Relaxed crystal structures

Hf2ZrO6 (Pca21), relaxed in r2SCAN:
{"group": "Pca2_1", "cell": {"a": 5.26, "b": 15.133, "c": 5.072}, "sites": [["Hf", "4a", 0.0321, 0.0886, 0.25], ["Hf", "4a", 0.0328, 0.4228, 0.2454], ["Zr", "4a", 0.0309, 0.7554, 0.2476], ["O", "4a", 0.3658, 0.0227, 0.108], ["O", "4a", 0.3661, 0.3572, 0.1035], ["O", "4a", 0.368, 0.6895, 0.1107], ["O", "4a", 0.2304, 0.1784, -0.0004], ["O", "4a", 0.2323, 0.5131, -0.0052], ["O", "4a", 0.2311, 0.8466, -0.0004]]}

GeMo2O6 (P42/mnm), relaxed in r2SCAN:
{"group": "P4_2/mnm", "cell": {"a": 4.706, "c": 8.521}, "sites": [["Ge", "2a", 0, 0, 0], ["Mo", "4e", 0, 0, 0.3514], ["O", "4f", 0.2733, 0.2733, 0], ["O", "8j", 0.3028, 0.3028, 0.3368]]}

MnGe2O6 (Pbcn), relaxed in r2SCAN:
{"group": "Pbcn", "cell": {"a": 12.901, "b": 5.324, "c": 4.78}, "sites": [["Mn", "4c", 0, 0.1476, 0.25], ["Ge", "8d", 0.3335, 0.154, 0.2458], ["O", "8d", 0.0892, 0.3855, 0.4191], ["O", "8d", 0.422, 0.3872, 0.419], ["O", "8d", 0.7559, 0.3851, 0.4242]]}

PtGe2O6 (Pbcn), relaxed in r2SCAN:
{"group": "Pbcn", "cell": {"a": 4.328, "b": 16.299, "c": 4.941}, "sites": [["Pt", "4c", 0, 0.3823, 0.25], ["Ge", "4c", 0, 0.0497, 0.25], ["Ge", "4c", 0, 0.7167, 0.25], ["O", "8d", 0.2615, 0.13, 0.4054], ["O", "8d", 0.2726, 0.4651, 0.4316], ["O", "8d", 0.2608, 0.7929, 0.4274]]}

GeMo2O6 (Pbcn), relaxed in r2SCAN:
{"group": "Pbcn", "cell": {"a": 14.002, "b": 5.536, "c": 4.78}, "sites": [["Ge", "4c", 0, 0.1277, 0.25], ["Mo", "8d", 0.3378, 0.1113, 0.2693], ["O", "8d", 0.0793, 0.3593, 0.4111], ["O", "8d", 0.4261, 0.3791, 0.4278], ["O", "8d", 0.7523, 0.3555, 0.3848]]}

Mo2SiO6 (Pbcn), no spin, relaxed in r2SCAN:
{"group": "Pbcn", "cell": {"a": 13.818, "b": 5.42, "c": 4.677}, "sites": [["Si", "4c", 0, 0.1209, 0.25], ["Mo", "8d", 0.341, 0.1144, 0.2653], ["O", "8d", 0.0759, 0.3484, 0.3977], ["O", "8d", 0.4311, 0.3863, 0.4323], ["O", "8d", 0.7526, 0.3574, 0.3889]]}

TiW2O6 (Pbcn), relaxed in r2SCAN:
{"group": "Pbcn", "cell": {"a": 14.306, "b": 5.621, "c": 4.788}, "sites": [["Ti", "4c", 0, 0.1412, 0.25], ["W", "8d", 0.3363, 0.113, 0.2802], ["O", "8d", 0.0809, 0.3613, 0.428], ["O", "8d", 0.4225, 0.3696, 0.4217], ["O", "8d", 0.7523, 0.3528, 0.3708]]}

TiW2O6 (P21/c), no spin, relaxed in r2SCAN:
{"group": "P2_1/c", "cell": {"a": 4.927, "b": 14.132, "c": 5.585, "beta": 85.23}, "sites": [["Ti", "4e", 0.2351, 0.0021, 0.1475], ["W", "4e", 0.2993, 0.3334, 0.1398], ["W", "4e", 0.738, 0.3398, 0.8922], ["O", "4e", 0.4135, 0.0758, 0.3733], ["O", "4e", 0.9357, 0.0939, 0.6408], ["O", "4e", 0.4229, 0.4204, 0.3848], ["O", "4e", 0.9084, 0.4295, 0.6378], ["O", "4e", 0.381, 0.7467, 0.3436], ["O", "4e", 0.8811, 0.7623, 0.6146]]}

TiW2O6 (P21/c), relaxed in r2SCAN:
{"group": "P2_1/c", "cell": {"a": 4.927, "b": 14.133, "c": 5.585, "beta": 85.23}, "sites": [["Ti", "4e", 0.2351, 0.0021, 0.1476], ["W", "4e", 0.2993, 0.3334, 0.1399], ["W", "4e", 0.738, 0.3398, 0.8922], ["O", "4e", 0.4135, 0.0758, 0.3733], ["O", "4e", 0.9356, 0.094, 0.6409], ["O", "4e", 0.423, 0.4204, 0.3848], ["O", "4e", 0.9083, 0.4295, 0.6379], ["O", "4e", 0.381, 0.7467, 0.3436], ["O", "4e", 0.8812, 0.7623, 0.6146]]}

PtGe2O6 (P42/mnm), relaxed in r2SCAN:
{"group": "P4_2/mnm", "cell": {"a": 4.458, "c": 8.917}, "sites": [["Pt", "2a", 0, 0, 0], ["Ge", "4e", 0, 0, 0.3337], ["O", "4f", 0.3153, 0.3153, 0], ["O", "8j", 0.3033, 0.3033, 0.325]]}

PtGe2O6 (P21/c), relaxed in r2SCAN:
{"group": "P2_1/c", "cell": {"a": 7.402, "b": 4.496, "c": 5.327, "beta": 92.88}, "sites": [["Pt", "2a", 0, 0, 0], ["Ge", "4e", 0.3395, -0.0029, 0.339], ["O", "4e", 0.1099, 0.3302, 0.8171], ["O", "4e", 0.4345, 0.3105, 0.1324], ["O", "4e", 0.7561, 0.307, 0.4501]]}
